Relaxed point defects in Ba6La2IrAl3O15 (Cmc21)

Each is one defect in a periodic cell, named by the atoms that it adds and removes. Nearby atoms may have rearranged, and its site needn't be the most stable one. Unless it was free, the lattice is the bulk crystal's, which may come from another functional.

Ir in place of one O atom (Al12Ba24Ir5La8O59, charge +1, atomic moments summing to 1.9 μB), loosely relaxed in r2SCAN:
108
Lattice="-11.6663 0 0 -5.8332 -10.289 0 0 0 14.1492" pbc="T T T"
O -13.545 -9.465 0.136
O -9.853 -9.334 0.193
O -12.951 -4.312 0.207
Ir -5.722 -3.504 0.219
O -8.468 -6.804 0.388
O -10.112 -4.079 0.397
O -14.811 -6.89 0.456
Ba -2.741 -1.329 1.005
O -6.009 -1.779 1.125
Ba -8.693 -1.71 1.131
Al -14.402 -8.435 1.225
Al -8.903 -8.29 1.216
Al -11.64 -3.706 1.202
O -7.283 -4.221 1.258
Ba -5.812 -6.758 1.441
O -11.748 -2.023 1.662
O -15.796 -9.208 1.933
O -7.492 -9.108 1.851
Ir -4.091 -3.756 1.907
Ba -11.609 -9.91 2.409
O -13.23 -7.859 2.494
O -9.994 -7.643 2.486
La -9.119 -5.304 2.49
La -13.966 -5.634 2.568
O -11.594 -4.885 2.569
Ba -11.693 -0.11 3.482
Ir -11.598 -6.836 3.647
O -2.852 -3.413 3.597
Ba -6.255 -3.304 3.692
O -7.221 -6.071 3.828
O -7.672 -0.867 3.845
O -3.917 -0.709 3.818
O -9.076 -3.357 3.935
O -4.261 -6.394 4.015
Al -3.127 -1.987 4.668
Ba -14.492 -8.674 4.812
Ba -8.828 -8.568 4.787
O -11.631 -8.458 4.796
Al -5.833 -6.649 4.777
O -13.069 -6.016 4.842
O -10.159 -6.017 4.799
Al -8.67 -1.889 4.844
Ba -11.668 -3.546 4.929
O -6.025 -8.311 5.275
O -1.646 -1.426 5.409
O -10.035 -1.072 5.526
O -4.242 -2.719 5.891
La -3.336 -5.047 6.032
Ba -5.802 -0.448 5.971
O -5.849 -5.445 6.1
La -8.397 -4.988 6.081
O -7.555 -2.626 6.074
Ba -5.975 -10.239 7.038
Ba -11.674 -6.907 6.988
Ir -5.865 -3.533 7.146
O -9.713 -9.539 7.338
O -13.469 -9.444 7.313
O -14.893 -6.935 7.408
O -8.529 -6.905 7.41
O -13.15 -4.216 7.418
O -10.241 -4.146 7.399
Al -14.427 -8.384 8.298
Al -8.906 -8.362 8.33
O -7.318 -4.312 8.343
O -4.368 -4.311 8.297
Al -11.701 -3.709 8.294
O -5.843 -1.876 8.279
Ba -3.039 -1.815 8.259
Ba -8.707 -1.694 8.33
Ba -5.843 -6.79 8.475
O -11.759 -2.04 8.791
O -15.819 -9.174 8.999
O -7.495 -9.014 9.116
Ba -11.651 -9.862 9.457
O -13.305 -7.642 9.507
O -10.047 -7.646 9.522
La -14.21 -5.334 9.564
La -9.141 -5.311 9.576
O -11.676 -4.889 9.627
Ba -5.849 -3.383 10.479
Ba -11.696 -0.098 10.558
Ir -11.67 -6.789 10.668
O -9.107 -3.318 10.808
O -3.996 -0.877 10.812
O -7.703 -0.789 10.804
O -4.372 -6.087 10.972
O -7.278 -6.028 11.034
O -2.613 -3.405 10.972
Ba -14.497 -8.591 11.769
Ba -8.822 -8.557 11.804
O -11.66 -8.455 11.786
O -13.164 -6.044 11.839
Al -8.626 -1.911 11.76
Al -3.084 -1.94 11.831
Al -5.812 -6.521 11.889
O -10.193 -5.99 11.859
Ba -11.657 -3.507 11.948
O -5.825 -8.2 12.342
O -10.008 -1.146 12.502
O -1.728 -1.115 12.583
O -7.522 -2.675 12.93
Ba -5.863 -0.452 12.949
La -3.187 -4.974 13.105
La -8.382 -4.929 13.096
O -4.22 -2.665 13.052
O -5.759 -5.336 13.256
Ba -11.649 -6.952 13.956
Ba -17.353 -10.108 14.057

Ir in place of one O atom (Al12Ba24Ir5La8O59, charge -1), loosely relaxed in r2SCAN:
108
Lattice="-11.6663 0 0 -5.8332 -10.289 0 0 0 14.1492" pbc="T T T"
Ir -5.874 -3.487 0.044
O -14.798 -7.133 0.059
O -9.882 -9.417 0.216
O -12.92 -4.273 0.156
O -13.543 -9.62 0.292
O -8.481 -6.904 0.324
O -10.116 -4.106 0.366
Al -14.418 -8.419 1.193
Al -8.933 -8.357 1.213
O -7.357 -4.255 1.232
Al -11.623 -3.718 1.192
O -5.914 -1.813 1.171
Ba -8.651 -1.748 1.196
Ba -2.948 -1.596 1.156
Ba -5.848 -6.864 1.325
Ir -4.136 -4.378 1.51
O -11.724 -2.047 1.703
O -7.556 -9.182 1.912
O -15.84 -9.091 1.977
Ba -11.651 -9.87 2.389
O -13.267 -7.698 2.404
O -10.004 -7.648 2.464
La -9.074 -5.321 2.477
O -11.565 -4.873 2.569
La -14.06 -5.371 2.749
Ba -5.97 -3.258 3.497
Ba -11.687 -0.106 3.498
Ir -11.61 -6.812 3.615
O -7.207 -6.124 3.84
O -3.992 -0.949 3.753
O -7.657 -0.846 3.809
O -8.973 -3.398 3.899
O -4.219 -6.323 4.147
O -2.449 -3.447 4.201
O -11.634 -8.468 4.74
Ba -14.475 -8.583 4.756
Ba -8.81 -8.611 4.777
Al -5.812 -6.624 4.805
O -10.151 -6.034 4.796
Al -8.596 -1.925 4.795
Al -3.062 -1.94 4.843
O -13.05 -6.063 4.877
Ba -11.603 -3.536 4.952
O -5.956 -8.292 5.303
O -10.014 -1.165 5.458
O -1.752 -1.02 5.555
La -8.358 -4.976 6.036
O -4.227 -2.625 6.048
Ba -5.839 -0.447 5.954
O -5.871 -5.412 6.126
La -3.312 -4.959 6.089
O -7.508 -2.625 6.052
Ba -11.638 -6.94 6.956
Ba -5.798 -10.199 7.053
Ir -5.856 -3.502 7.181
O -13.524 -9.454 7.307
O -9.883 -9.421 7.323
O -8.523 -6.895 7.407
O -10.222 -4.156 7.394
O -14.877 -6.907 7.451
O -13.14 -4.136 7.451
Al -14.424 -8.367 8.322
Al -8.925 -8.358 8.306
O -7.331 -4.302 8.339
Al -11.666 -3.7 8.306
O -5.844 -1.849 8.319
Ba -8.678 -1.725 8.33
Ba -3.003 -1.712 8.313
Ba -5.846 -6.785 8.448
O -4.379 -4.289 8.355
O -11.657 -2.031 8.804
O -7.512 -9.126 8.968
O -15.814 -9.132 9.057
Ba -11.667 -9.847 9.484
O -13.282 -7.648 9.516
O -10.003 -7.665 9.563
La -14.207 -5.327 9.568
La -9.135 -5.329 9.563
O -11.658 -4.899 9.618
Ba -5.849 -3.4 10.5
Ba -0.072 -0.08 10.563
Ir -11.654 -6.791 10.673
O -9.06 -3.341 10.832
O -7.708 -0.803 10.807
O -3.953 -0.795 10.82
O -4.394 -6.166 10.921
O -7.297 -6.138 10.91
O -2.615 -3.344 10.891
Ba -14.519 -8.577 11.811
O -11.686 -8.439 11.828
Al -5.853 -6.596 11.82
O -13.146 -6.002 11.791
Al -8.656 -1.897 11.767
Al -3.09 -1.922 11.827
Ba -8.86 -8.56 11.863
O -10.192 -5.986 11.866
Ba -11.672 -3.509 11.947
O -5.901 -8.264 12.327
O -10.066 -1.138 12.46
O -1.722 -1.151 12.606
O -4.254 -2.657 12.973
O -7.602 -2.609 12.994
Ba -5.878 -0.461 12.984
O -5.868 -5.397 13.127
La -3.232 -5.025 13.078
La -8.368 -4.94 13.1
Ba -11.708 -6.883 13.999
Ba -5.786 -10.205 14.094

Ir in place of one O atom (Al12Ba24Ir5La8O59, charge -3), loosely relaxed in r2SCAN:
108
Lattice="-11.6663 0 0 -5.8332 -10.289 0 0 0 14.1492" pbc="T T T"
Ir -5.833 -3.485 0.076
O -13.41 -9.434 0.225
O -9.922 -9.436 0.232
O -14.838 -7.004 0.214
O -8.497 -7.003 0.218
O -13.127 -4.277 0.359
O -10.204 -4.278 0.359
Ba -5.832 -6.874 1.034
Al -14.418 -8.411 1.216
Al -8.912 -8.411 1.222
O -7.304 -4.324 1.221
O -4.36 -4.324 1.221
Al -11.665 -3.807 1.221
O -5.832 -1.834 1.218
Ba -8.664 -1.702 1.265
Ba -3 -1.699 1.253
O -11.665 -2.118 1.552
O -15.697 -9.46 1.791
O -7.632 -9.46 1.791
Ba -11.664 -9.861 2.423
O -13.269 -7.659 2.401
O -10.062 -7.66 2.407
La -14.306 -5.404 2.518
La -9.024 -5.406 2.52
O -11.666 -4.884 2.614
O -7.329 -6.884 3.147
O -4.337 -6.878 3.153
Ba -5.831 -3.356 3.442
Ba -11.671 -0.326 3.395
Ir -11.666 -6.794 3.607
O -7.697 -0.812 3.811
O -3.973 -0.813 3.809
O -8.891 -3.415 3.905
O -2.775 -3.416 3.906
Al -5.834 -7.045 4.203
Ba -14.541 -8.59 4.69
Ba -8.791 -8.585 4.702
O -11.667 -8.455 4.737
O -13.174 -6.03 4.791
O -10.16 -6.031 4.791
Al -8.576 -1.923 4.82
Al -3.091 -1.922 4.818
O -5.831 -8.68 4.908
Ba -11.667 -3.585 4.968
O -10.045 -1.241 5.464
O -1.623 -1.236 5.459
Ir -5.836 -5.321 5.744
Ba -5.835 -0.384 6.025
La -8.382 -4.865 6.129
La -3.286 -4.866 6.131
O -4.145 -2.463 6.147
O -7.523 -2.463 6.15
Ba -11.666 -6.936 6.911
Ba -5.829 -10.173 6.981
O -13.461 -9.282 7.34
O -9.872 -9.284 7.344
Ir -5.833 -3.291 7.295
O -13.103 -4.056 7.486
O -10.233 -4.062 7.484
O -14.803 -6.755 7.585
O -8.532 -6.759 7.584
Al -14.413 -8.265 8.374
Al -8.92 -8.267 8.377
Ba -5.835 -6.63 8.396
Al -11.666 -3.607 8.379
Ba -8.614 -1.613 8.404
Ba -3.05 -1.611 8.395
O -7.343 -4.12 8.452
O -4.324 -4.115 8.455
O -5.835 -1.546 8.589
O -11.663 -1.949 8.907
O -15.8 -9.12 8.999
O -7.534 -9.12 9.005
Ba -11.665 -9.671 9.59
La -14.2 -5.246 9.585
La -9.133 -5.247 9.586
O -13.336 -7.58 9.652
O -9.996 -7.581 9.656
O -11.667 -4.79 9.712
Ba -5.835 -3.282 10.505
Ba -5.835 -10.267 10.568
Ir -11.666 -6.699 10.752
O -7.315 -6.126 10.934
O -4.348 -6.127 10.937
O -9 -3.326 10.998
O -2.661 -3.325 10.995
O -7.729 -0.709 10.96
O -3.939 -0.71 10.956
Al -5.833 -6.537 11.773
Ba -14.486 -8.498 11.911
Ba -8.846 -8.498 11.919
O -11.666 -8.344 11.914
O -13.145 -5.921 11.905
O -10.186 -5.922 11.906
Al -8.595 -1.877 11.903
Al -3.071 -1.876 11.898
Ba -11.666 -3.452 12.027
O -5.834 -8.178 12.373
O -10.02 -1.181 12.606
O -1.647 -1.175 12.601
Ba -5.834 -0.426 13.017
O -5.833 -5.297 13.051
La -8.385 -4.945 13.107
La -3.28 -4.947 13.108
O -7.487 -2.603 13.118
O -4.179 -2.605 13.113
Ba -5.83 -10.212 14.099
Ba -11.665 -6.916 14.093

Ir in place of one O atom (Al12Ba24Ir5La8O59, charge -2, atomic moments summing to 0.9 μB), loosely relaxed in r2SCAN:
108
Lattice="-11.6663 0 0 -5.8332 -10.289 0 0 0 14.1492" pbc="T T T"
Ir -5.86 -3.502 0.07
O -13.636 -9.669 0.159
O -9.919 -9.397 0.225
O -12.895 -4.413 0.204
O -8.468 -6.926 0.308
O -10.113 -4.091 0.371
Al -14.608 -8.51 1.031
Al -8.943 -8.355 1.22
O -7.351 -4.261 1.248
Al -11.623 -3.73 1.205
Ba -8.681 -1.755 1.192
O -5.904 -1.808 1.19
Ba -3 -1.603 1.196
Ba -5.871 -6.872 1.334
Ir -4.102 -4.439 1.528
O -11.785 -2.047 1.639
O -15.985 -9.257 1.831
O -7.592 -9.206 1.928
O -13.601 -7.782 2.251
Ba -11.74 -9.779 2.362
O -9.987 -7.622 2.467
La -9.053 -5.307 2.548
O -11.499 -4.783 2.642
La -13.966 -5.445 2.741
Ba -5.953 -3.242 3.481
Ba -11.721 -0.155 3.48
Ir -11.559 -6.735 3.638
O -4.009 -0.945 3.739
O -7.131 -6.092 3.82
O -7.656 -0.794 3.814
O -8.93 -3.344 3.883
O -4.168 -6.324 4.166
O -2.405 -3.417 4.186
Ba -14.447 -8.567 4.711
O -11.629 -8.443 4.716
Ba -8.799 -8.562 4.761
Al -5.766 -6.61 4.807
Al -8.575 -1.887 4.801
Al -3.054 -1.927 4.827
O -13.017 -6.011 4.932
O -9.918 -5.957 4.962
Ba -11.561 -3.551 5.004
O -5.943 -8.285 5.277
O -10.012 -1.163 5.465
O -1.778 -0.986 5.576
Ba -5.804 -0.415 5.935
O -4.207 -2.619 6.036
O -5.809 -5.407 6.142
La -8.275 -4.93 6.094
La -3.269 -4.948 6.069
O -7.47 -2.561 6.058
Ba -11.574 -6.922 6.933
Ba -5.787 -10.17 7.038
Ir -5.816 -3.476 7.188
O -13.51 -9.456 7.294
O -9.891 -9.332 7.305
O -14.878 -6.897 7.456
O -8.432 -6.853 7.521
O -13.117 -4.126 7.477
O -10.183 -4.116 7.471
Al -14.406 -8.362 8.3
Al -8.903 -8.339 8.331
Al -11.652 -3.687 8.346
O -5.804 -1.822 8.312
Ba -8.659 -1.715 8.332
Ba -2.982 -1.707 8.305
O -7.286 -4.251 8.385
O -4.352 -4.272 8.361
Ba -5.817 -6.759 8.47
O -11.668 -2.011 8.808
O -7.526 -9.18 8.972
O -15.788 -9.139 9.05
Ba -11.652 -9.838 9.475
O -13.263 -7.644 9.495
O -9.989 -7.662 9.592
La -14.197 -5.332 9.568
La -9.128 -5.32 9.583
O -11.659 -4.888 9.656
Ba -5.84 -3.39 10.512
Ba -0.075 -0.097 10.563
Ir -11.656 -6.797 10.687
O -7.691 -0.845 10.8
O -3.975 -0.824 10.83
O -4.412 -6.17 10.917
O -7.306 -6.101 10.919
O -9.086 -3.354 10.863
O -2.625 -3.368 10.89
Ba -14.536 -8.616 11.747
O -11.698 -8.458 11.822
Al -5.87 -6.596 11.823
O -13.162 -6.03 11.802
Al -3.106 -1.954 11.827
Al -8.66 -1.91 11.778
Ba -8.864 -8.554 11.877
O -10.206 -6.003 11.901
Ba -11.684 -3.534 11.99
O -6 -8.277 12.258
O -10.078 -1.145 12.442
O -1.736 -1.198 12.593
O -4.255 -2.687 12.983
O -7.604 -2.615 13.009
Ba -5.88 -0.484 12.988
O -5.88 -5.399 13.134
La -3.26 -5.076 13.094
La -8.373 -4.941 13.123
O -15.076 -7.266 14.021
Ba -11.713 -6.934 14.009
Ba -5.859 -10.207 14.052
